Relaxed structures from a DFT study of SiMe3(NH2) adsorbed on α-cristobalite SiO2(101) with 4.9 single silanols per nm²

They can include metastable forms and reference structures, such as a clean host or a free molecule. Learned potentials proposed many of the starting structures, and made any amorphous part.

A slab (C3H27NO64Si33), relaxed in r2SCAN+rVV10 with the first 40 atoms held:
128
Lattice="12.8567 0 0 -2.0524 12.6918 0 0 0 29" pbc="T T F"
H 7.08 2.814 5
H 3.353 5.987 5
H -0.375 9.16 5
H 8.755 12.333 5
H 1.73 0.184 5.474
H 10.859 3.357 5.474
H 7.132 6.53 5.474
H 3.405 9.703 5.474
O 5.86 1.102 6.332
O 2.133 4.275 6.332
O 11.262 7.448 6.332
O 7.535 10.621 6.332
Si 6.589 2.542 6.355
Si 2.862 5.715 6.355
Si -0.866 8.888 6.355
Si 8.264 12.061 6.355
Si 2.254 0.294 6.843
O 9.267 0.518 6.773
Si 11.383 3.467 6.843
O 5.539 3.691 6.773
Si 7.656 6.64 6.843
O 1.812 6.864 6.773
Si 3.929 9.813 6.843
O 10.941 10.037 6.773
O 0 2.816 6.898
O 9.129 5.989 6.898
O 5.402 9.162 6.898
O 1.675 12.335 6.898
Si 5.232 0.017 7.345
O 2.383 1.84 7.29
Si 1.505 3.19 7.345
O 11.512 5.013 7.29
Si 10.634 6.363 7.345
O 7.785 8.186 7.29
Si 6.907 9.536 7.345
O 4.058 11.358 7.29
O 7.806 2.577 7.414
O 4.078 5.75 7.414
O 0.351 8.923 7.414
O 9.48 12.096 7.414
Si 10.774 11.238 7.848
Si 9.109 1.72 7.851
O 10.408 2.678 7.863
Si 5.377 4.892 7.856
O 6.68 5.846 7.864
Si 1.65 8.066 7.857
O 2.954 9.02 7.864
O -0.773 12.185 7.866
O 5.264 0.629 8.836
O 1.535 3.828 8.824
O 10.667 7.005 8.822
O 6.92 10.177 8.825
O 10.51 10.669 9.334
O 8.943 1.147 9.352
O 5.189 4.328 9.361
O 1.456 7.517 9.366
O 0.135 2.111 10.233
O 9.22 5.311 10.209
O 5.496 8.484 10.236
Si 4.613 0.394 10.291
Si 0.887 3.547 10.27
Si 9.997 6.732 10.257
Si 6.268 9.909 10.271
O 1.756 11.678 10.295
O 3.608 1.613 10.612
O -0.156 4.733 10.616
O 8.967 7.925 10.602
O 5.236 11.096 10.639
Si 9.428 1.351 10.884
Si 5.666 4.522 10.899
Si 1.922 7.697 10.909
Si 11.046 10.821 10.851
O -0.341 10.173 10.95
O 10.903 0.748 11.139
O 7.147 3.924 11.128
O 3.402 7.099 11.13
O 9.525 2.914 11.28
O 5.769 6.083 11.302
O -1.65 12.374 11.281
O 5.783 0.405 11.411
Si 12.459 1.086 11.379
O 2.044 3.574 11.394
Si 8.695 4.294 11.365
O 11.155 6.739 11.385
Si 4.947 7.469 11.383
O 2.017 9.249 11.353
O 7.44 9.927 11.385
Si 1.157 10.614 11.367
Si -0.385 5.87 11.747
Si 8.746 9.049 11.749
O 8.38 0.555 11.816
Si 3.364 2.714 11.786
O 0.886 6.864 11.835
O 10.028 10.034 11.832
Si 5.063 12.244 11.77
O 4.64 3.717 11.858
O -0.15 1.771 12.838
O 8.926 5.012 12.814
O 5.143 8.182 12.836
O 1.243 11.24 12.864
H 0.955 12.153 12.977
H 0.769 1.771 13.147
H 9.834 4.972 13.148
O 3.014 1.984 13.178
O -0.747 5.159 13.169
H 6.048 8.201 13.175
O 8.398 8.322 13.163
O 4.883 11.586 13.245
H -0.372 4.286 13.33
H 8.707 7.416 13.277
H 4.742 10.633 13.282
H 6.65 2.629 13.426
H 3.727 1.522 13.762
H 5.246 0.02 14.215
H 7.797 1.556 14.237
C 7.079 2.364 14.395
N 4.718 0.712 14.745
H 7.632 3.235 14.755
H 4.27 3.801 15.164
H 4.093 0.192 15.352
Si 5.754 1.87 15.6
C 4.662 3.308 16.057
H 5.215 4.051 16.636
H 3.809 2.991 16.662
H 7.094 0.223 16.873
C 6.493 1.098 17.13
H 7.142 1.804 17.652
H 5.721 0.779 17.835

A slab (C3H27NO64Si33), relaxed in r2SCAN+rVV10 with the first 40 atoms held:
128
Lattice="12.8567 0 0 -2.0524 12.6918 0 0 0 29" pbc="T T F"
H 7.08 2.814 5
H 3.353 5.987 5
H -0.375 9.16 5
H 8.755 12.333 5
H 1.73 0.184 5.474
H 10.859 3.357 5.474
H 7.132 6.53 5.474
H 3.405 9.703 5.474
O 5.86 1.102 6.332
O 2.133 4.275 6.332
O 11.262 7.448 6.332
O 7.535 10.621 6.332
Si 6.589 2.542 6.355
Si 2.862 5.715 6.355
Si -0.866 8.888 6.355
Si 8.264 12.061 6.355
Si 2.254 0.294 6.843
O 9.267 0.518 6.773
Si 11.383 3.467 6.843
O 5.539 3.691 6.773
Si 7.656 6.64 6.843
O 1.812 6.864 6.773
Si 3.929 9.813 6.843
O 10.941 10.037 6.773
O 0 2.816 6.898
O 9.129 5.989 6.898
O 5.402 9.162 6.898
O 1.675 12.335 6.898
Si 5.232 0.017 7.345
O 2.383 1.84 7.29
Si 1.505 3.19 7.345
O 11.512 5.013 7.29
Si 10.634 6.363 7.345
O 7.785 8.186 7.29
Si 6.907 9.536 7.345
O 4.058 11.358 7.29
O 7.806 2.577 7.414
O 4.078 5.75 7.414
O 0.351 8.923 7.414
O 9.48 12.096 7.414
Si 1.654 8.068 7.846
Si 9.105 1.721 7.852
O 10.411 2.671 7.865
Si 5.373 4.891 7.851
O 6.68 5.843 7.865
O 2.953 9.025 7.862
Si 10.779 11.236 7.855
O -0.776 12.193 7.864
O 5.261 0.661 8.822
O 1.506 3.808 8.838
O 10.68 6.979 8.834
O 6.938 10.177 8.825
O 5.128 4.322 9.341
O 1.486 7.493 9.345
O 8.899 1.165 9.355
O 10.589 10.654 9.351
O 9.208 5.304 10.225
O 5.518 8.473 10.224
O 1.717 11.699 10.208
Si 4.579 0.409 10.256
O 0.073 2.175 10.322
Si 0.861 3.592 10.3
Si 10.003 6.713 10.272
Si 6.281 9.901 10.267
O 3.572 1.62 10.601
O -0.131 4.815 10.646
O 8.985 7.931 10.58
O 5.24 11.087 10.613
Si 9.366 1.353 10.893
Si 5.659 4.496 10.86
Si 1.973 7.731 10.869
Si 11.057 10.85 10.891
O 7.125 3.853 10.993
O 10.835 0.73 11.12
O 3.434 7.107 11.139
O -0.318 10.255 11.133
O 2.091 9.3 11.23
O 9.471 2.9 11.344
O 5.797 6.054 11.266
O -1.7 12.416 11.271
O 5.733 0.389 11.391
Si 12.376 1.1 11.406
O 2.041 3.614 11.411
Si 8.638 4.296 11.371
O 11.142 6.73 11.424
Si 4.991 7.447 11.371
O 7.44 9.916 11.396
Si 1.224 10.656 11.353
Si 8.756 9.034 11.743
Si 5.004 12.221 11.745
O 8.322 0.53 11.821
Si 3.353 2.733 11.757
O 4.631 3.719 11.843
Si -0.344 5.957 11.781
O 0.908 6.981 11.82
O 10.02 10.042 11.837
O 8.771 5.042 12.791
O 5.231 8.139 12.829
O 1.453 11.348 12.815
O 12.513 1.71 12.909
O 8.417 8.269 13.141
H 0.556 1.82 13.242
O 3.015 2.006 13.175
H 8.707 7.347 13.208
H 6.143 8.099 13.155
H 2.359 11.303 13.152
O 4.67 11.51 13.174
H 3.332 1.103 13.292
O -0.521 5.312 13.262
H 5.02 10.622 13.31
H 7.313 2.285 13.415
H 9.236 4.489 13.518
H 0.295 5.095 13.718
H 10.746 3.109 13.908
H 9.849 0.373 13.969
C 7.279 2.429 14.497
N 10.037 3.483 14.534
H 6.837 3.411 14.682
H 6.603 1.672 14.904
C 9.674 0.58 15.027
H 10.516 4.099 15.178
Si 8.967 2.286 15.277
H 6.932 12.509 15.397
H 10.626 0.464 15.55
C 8.85 2.718 17.09
H 8.509 3.747 17.23
H 8.135 2.067 17.6
H 9.813 2.61 17.594

A slab (C3H27NO64Si33), relaxed in r2SCAN+rVV10 with the first 40 atoms held:
128
Lattice="12.8567 0 0 -2.0524 12.6918 0 0 0 29" pbc="T T F"
H 7.08 2.814 5
H 3.353 5.987 5
H -0.375 9.16 5
H 8.755 12.333 5
H 1.73 0.184 5.474
H 10.859 3.357 5.474
H 7.132 6.53 5.474
H 3.405 9.703 5.474
O 5.86 1.102 6.332
O 2.133 4.275 6.332
O 11.262 7.448 6.332
O 7.535 10.621 6.332
Si 6.589 2.542 6.355
Si 2.862 5.715 6.355
Si -0.866 8.888 6.355
Si 8.264 12.061 6.355
Si 2.254 0.294 6.843
O 9.267 0.518 6.773
Si 11.383 3.467 6.843
O 5.539 3.691 6.773
Si 7.656 6.64 6.843
O 1.812 6.864 6.773
Si 3.929 9.813 6.843
O 10.941 10.037 6.773
O 0 2.816 6.898
O 9.129 5.989 6.898
O 5.402 9.162 6.898
O 1.675 12.335 6.898
Si 5.232 0.017 7.345
O 2.383 1.84 7.29
Si 1.505 3.19 7.345
O 11.512 5.013 7.29
Si 10.634 6.363 7.345
O 7.785 8.186 7.29
Si 6.907 9.536 7.345
O 4.058 11.358 7.29
O 7.806 2.577 7.414
O 4.078 5.75 7.414
O 0.351 8.923 7.414
O 9.48 12.096 7.414
Si 10.778 11.24 7.848
Si 9.104 1.718 7.853
O 10.408 2.672 7.864
Si 5.379 4.893 7.852
O 6.681 5.849 7.863
Si 1.65 8.064 7.854
O 2.952 9.02 7.864
O -0.773 12.191 7.866
O 5.228 0.642 8.835
O 1.534 3.818 8.827
O 10.667 7.007 8.823
O 6.939 10.179 8.822
O 8.89 1.151 9.35
O 10.565 10.666 9.342
O 5.204 4.326 9.354
O 1.46 7.491 9.354
O 9.255 5.296 10.22
O 5.463 8.515 10.211
Si 4.592 0.425 10.301
O 0.089 2.151 10.259
Si 0.877 3.566 10.274
Si 10.007 6.73 10.263
Si 6.26 9.924 10.257
O 1.748 11.7 10.319
O -0.147 4.775 10.594
O 8.958 7.91 10.605
O 5.251 11.132 10.6
O 3.591 1.641 10.653
Si 9.4 1.329 10.878
Si 5.694 4.548 10.883
Si 1.935 7.691 10.891
Si 11.047 10.847 10.873
O 10.873 0.703 11.053
O 7.165 3.934 11.126
O 3.412 7.088 11.129
O -0.34 10.219 11.088
O 9.526 2.888 11.286
O 5.81 6.116 11.254
O 2.043 9.256 11.277
O -1.69 12.397 11.309
O 5.778 0.433 11.399
Si 12.405 1.108 11.383
O 2.039 3.606 11.396
Si 8.716 4.28 11.371
O 11.163 6.763 11.395
Si 4.956 7.481 11.359
O 7.418 9.913 11.389
Si 1.19 10.621 11.394
Si -0.374 5.891 11.746
Si 8.733 9.042 11.741
O 8.368 0.54 11.842
Si 3.381 2.786 11.791
O 4.648 3.783 11.842
O 0.892 6.893 11.838
O 10.008 10.036 11.815
Si 5.034 12.247 11.759
O -0.22 1.799 12.826
O 8.947 4.99 12.823
O 5.175 8.187 12.815
O 1.271 11.241 12.899
H 9.853 4.947 13.16
O -0.719 5.149 13.156
H 6.074 8.135 13.168
O 8.405 8.331 13.171
H 2.147 11.48 13.228
O 4.713 11.514 13.174
O 3.213 2.146 13.27
H -0.359 4.262 13.279
H 8.733 7.432 13.294
H 4.96 10.586 13.253
H 9.009 11.807 13.361
H 0.188 1.202 13.529
H 2.348 1.764 13.456
H -0.361 12.302 13.942
H -1.467 9.715 14.012
C 8.977 11.989 14.436
N 1.035 0.107 14.546
H 10.667 0.317 14.588
H 8.233 11.306 14.856
C 11.196 9.951 15.061
H 1.594 0.563 15.259
Si 10.623 11.712 15.264
H 10.437 9.25 15.415
H -0.74 9.768 15.62
C 10.498 12.191 17.063
H 12.285 0.553 17.175
H 9.725 11.607 17.566
H -1.419 12.021 17.594

A slab (C3H27NO64Si33), relaxed in r2SCAN+rVV10 with the first 40 atoms held:
128
Lattice="12.8567 0 0 -2.0524 12.6918 0 0 0 29" pbc="T T F"
H 7.08 2.814 5
H 3.353 5.987 5
H -0.375 9.16 5
H 8.755 12.333 5
H 1.73 0.184 5.474
H 10.859 3.357 5.474
H 7.132 6.53 5.474
H 3.405 9.703 5.474
O 5.86 1.102 6.332
O 2.133 4.275 6.332
O 11.262 7.448 6.332
O 7.535 10.621 6.332
Si 6.589 2.542 6.355
Si 2.862 5.715 6.355
Si -0.866 8.888 6.355
Si 8.264 12.061 6.355
Si 2.254 0.294 6.843
O 9.267 0.518 6.773
Si 11.383 3.467 6.843
O 5.539 3.691 6.773
Si 7.656 6.64 6.843
O 1.812 6.864 6.773
Si 3.929 9.813 6.843
O 10.941 10.037 6.773
O 0 2.816 6.898
O 9.129 5.989 6.898
O 5.402 9.162 6.898
O 1.675 12.335 6.898
Si 5.232 0.017 7.345
O 2.383 1.84 7.29
Si 1.505 3.19 7.345
O 11.512 5.013 7.29
Si 10.634 6.363 7.345
O 7.785 8.186 7.29
Si 6.907 9.536 7.345
O 4.058 11.358 7.29
O 7.806 2.577 7.414
O 4.078 5.75 7.414
O 0.351 8.923 7.414
O 9.48 12.096 7.414
Si 9.106 1.721 7.85
O 10.408 2.677 7.862
Si 5.378 4.89 7.851
O 6.678 5.85 7.863
Si 1.651 8.065 7.856
O 2.952 9.021 7.863
Si 10.78 11.239 7.854
O -0.775 12.194 7.863
O 5.252 0.649 8.826
O 1.527 3.824 8.827
O 10.661 6.998 8.826
O 6.9 10.167 8.831
O 5.209 4.287 9.342
O 8.934 1.16 9.355
O 1.472 7.496 9.361
O 10.6 10.677 9.363
O 0.025 2.181 10.234
O 9.125 5.377 10.223
Si 9.952 6.769 10.248
O 1.69 11.711 10.246
Si 4.555 0.423 10.257
Si 0.826 3.592 10.253
O 5.413 8.56 10.295
Si 6.211 9.968 10.276
O 3.527 1.631 10.567
O -0.206 4.791 10.573
O 8.937 7.983 10.564
O 5.204 11.181 10.607
Si 8.976 1.698 10.883
Si 5.225 4.845 10.865
O 4.377 6.213 10.912
Si 1.515 8.013 10.9
Si 10.652 11.198 10.898
O 8.141 3.071 11.01
O 0.688 9.394 11.02
O 9.809 12.569 11.039
O 5.691 0.434 11.403
Si 11.981 1.45 11.375
O 10.477 2.032 11.386
O 1.962 3.591 11.404
Si 8.229 4.639 11.366
O 6.716 5.198 11.377
O 11.087 6.757 11.4
Si 4.515 7.753 11.388
O 3.006 8.332 11.421
O 7.395 9.969 11.387
Si 0.803 10.96 11.386
O -0.709 11.532 11.399
Si 3.288 2.722 11.739
Si -0.448 5.888 11.742
Si 8.698 9.077 11.73
O 8.318 0.568 11.825
O 4.558 3.722 11.824
O 0.825 6.879 11.83
O 9.978 10.062 11.84
Si 4.968 12.279 11.789
O -0.257 1.79 12.842
O 8.848 5.001 12.827
O 5.141 7.921 12.867
O 1.419 11.295 12.851
H 0.691 1.664 12.992
H 9.788 4.846 12.989
H 6.098 7.932 12.983
H 2.349 11.113 13.037
O 2.938 1.975 13.141
O -0.805 5.142 13.143
O 8.344 8.336 13.138
O 4.701 11.609 13.222
H 8.744 7.478 13.319
H 3.398 1.157 13.356
H -0.357 4.317 13.355
H 7.602 11.466 13.353
H 5.545 11.401 13.737
H 9.893 1.685 14.086
N 7.18 11.263 14.255
H 7.362 10.282 14.442
H 8.249 1.481 14.701
H 10.084 12.519 14.912
C 9.306 1.398 14.962
Si 7.694 12.371 15.528
H 9.518 2.126 15.749
C 9.535 12.255 15.82
H 9.834 11.245 16.111
H 11.911 0.247 16.609
H 5.67 11.952 16.889
C 6.747 11.873 17.053
H 6.966 10.842 17.338
H 7.005 12.509 17.902
